Relaxed structures: Fm-3m YH2(111) on P63/mmc C(0001)

4 cells of YH2(111) on 9 of C(0001), with [01-1] along [11-20]; the film is strained by +0.4% and +0.4% in the plane and +0.1% along its normal. The learned potential PET-MAD placed the film on the substrate, for up to three pairs of terminations. DFT then relaxed up to 6 Å on each side of the interface, with the rest of the substrate held and the rest of the film rigid, and the same atoms of each slab alone.

The interface (72 C, 32 H and 16 Y atoms), relaxed in r2SCAN+rVV10:
120
Lattice="7.368 0 0 -3.684 6.3809 0 0 0 38.4" pbc="T T F"
C -0.019 1.413 7.491
C 2.437 1.413 7.491
C 4.893 1.413 7.491
C 1.209 2.122 7.491
C 3.665 2.122 7.491
C 6.121 2.122 7.491
C -1.247 3.541 7.491
C 1.209 3.541 7.491
C 3.665 3.541 7.491
C -0.019 4.249 7.491
C 2.437 4.249 7.491
C 4.893 4.249 7.491
C -2.475 5.668 7.491
C -0.019 5.668 7.491
C 2.437 5.668 7.491
C -1.247 6.376 7.491
C 1.209 6.376 7.491
C 3.665 6.376 7.491
C 1.222 0.707 10.995
C 3.678 0.707 10.995
C 6.134 0.707 10.995
C 1.222 2.125 10.994
C 3.678 2.125 10.994
C 6.134 2.125 10.994
C -0.006 2.834 10.995
C 2.45 2.834 10.995
C 4.906 2.834 10.995
C -0.006 4.252 10.994
C 2.45 4.252 10.994
C 4.906 4.252 10.994
C -1.234 4.961 10.995
C 1.222 4.961 10.995
C 3.678 4.961 10.995
C -1.234 6.379 10.994
C 1.222 6.379 10.994
C 3.678 6.379 10.994
C -0.015 1.412 14.385
C 2.441 1.412 14.386
C 4.897 1.412 14.384
C 1.213 2.121 14.387
C 3.669 2.121 14.387
C 6.125 2.121 14.384
C -1.243 3.539 14.384
C 1.213 3.539 14.387
C 3.669 3.539 14.387
C -0.015 4.248 14.385
C 2.441 4.248 14.387
C 4.897 4.248 14.385
C -2.47 5.666 14.384
C -0.014 5.666 14.384
C 2.442 5.666 14.384
C -1.243 6.375 14.385
C 1.213 6.375 14.384
C 3.669 6.375 14.384
C 6.161 0.67 17.644
C 1.249 0.669 17.7
C 3.705 0.669 17.703
C 1.248 2.087 17.731
C 3.706 2.087 17.734
C 6.161 2.086 17.67
C 0.02 2.797 17.699
C 4.934 2.797 17.702
C 0.022 4.214 17.696
C 2.477 4.216 17.731
C 4.932 4.214 17.698
C -1.207 4.924 17.699
C 1.248 4.925 17.699
C 3.706 4.925 17.699
C -1.207 6.343 17.698
C 1.251 6.343 17.67
C 3.704 6.343 17.668
C 2.477 2.797 17.759
H 2.45 0.692 20.38
H 6.134 0.684 20.377
H 0.615 3.87 20.38
H 4.285 3.87 20.38
Y 0.612 1.749 21.126
Y 4.288 1.749 21.125
Y -1.234 4.937 21.127
Y 2.45 4.933 21.126
H -1.235 2.811 21.763
H 2.449 2.811 21.774
H -3.077 6.001 21.763
H 0.607 6.002 21.763
H 0.606 1.748 23.3
H 4.29 1.748 23.299
H -1.236 4.939 23.298
H 2.448 4.939 23.3
Y -1.237 2.813 24.028
Y 2.447 2.812 24.032
Y -3.078 6.002 24.028
Y 0.605 6.002 24.028
H 2.451 0.683 24.801
H 6.135 0.683 24.801
H 0.609 3.873 24.801
H 4.293 3.873 24.801
H -1.24 2.814 26.283
H 2.444 2.814 26.283
H -3.082 6.005 26.283
H 0.602 6.005 26.283
Y 2.445 0.686 27.023
Y 6.129 0.686 27.023
Y 0.603 3.876 27.023
Y 4.287 3.876 27.023
H 0.602 1.75 27.792
H 4.286 1.75 27.792
H -1.24 4.941 27.792
H 2.444 4.941 27.792
H 2.443 0.681 29.312
H 6.127 0.681 29.312
H 0.601 3.871 29.312
H 4.285 3.871 29.312
Y 0.604 1.748 29.986
Y 4.288 1.748 29.986
Y -1.238 4.939 29.986
Y 2.446 4.939 29.986
H -1.244 2.817 30.912
H 2.44 2.817 30.912
H -3.086 6.008 30.912
H 0.598 6.008 30.912

The strained slab of Fm-3m YH2(111) alone (32 H and 16 Y atoms), relaxed in r2SCAN+rVV10:
48
Lattice="7.368 0 0 -3.684 6.3809 0 0 0 24" pbc="T T F"
H 2.459 0.683 6.666
H 6.143 0.683 6.666
H 0.617 3.873 6.666
H 4.301 3.873 6.666
Y 0.617 1.746 7.603
Y 4.301 1.746 7.603
Y -1.225 4.937 7.603
Y 2.459 4.937 7.603
H -1.225 2.81 8.217
H 2.458 2.81 8.217
H -3.067 6 8.217
H 0.617 6 8.217
H 0.616 1.747 9.763
H 4.3 1.747 9.763
H -1.226 4.937 9.763
H 2.458 4.937 9.763
Y -1.226 2.811 10.499
Y 2.458 2.811 10.499
Y -3.068 6.001 10.499
Y 0.616 6.001 10.499
H 2.461 0.682 11.266
H 6.145 0.682 11.266
H 0.619 3.873 11.266
H 4.303 3.873 11.266
H -1.227 2.812 12.747
H 2.457 2.812 12.747
H -3.069 6.003 12.747
H 0.615 6.003 12.747
Y 2.458 0.683 13.488
Y 6.142 0.683 13.488
Y 0.617 3.874 13.488
Y 4.301 3.874 13.488
H 0.615 1.748 14.256
H 4.299 1.748 14.256
H -1.227 4.938 14.256
H 2.457 4.938 14.256
H 2.456 0.678 15.776
H 6.14 0.678 15.776
H 0.614 3.869 15.776
H 4.298 3.869 15.776
Y 0.618 1.746 16.451
Y 4.302 1.746 16.451
Y -1.224 4.936 16.451
Y 2.46 4.936 16.451
H -1.23 2.815 17.376
H 2.454 2.815 17.376
H -3.072 6.005 17.376
H 0.612 6.005 17.376
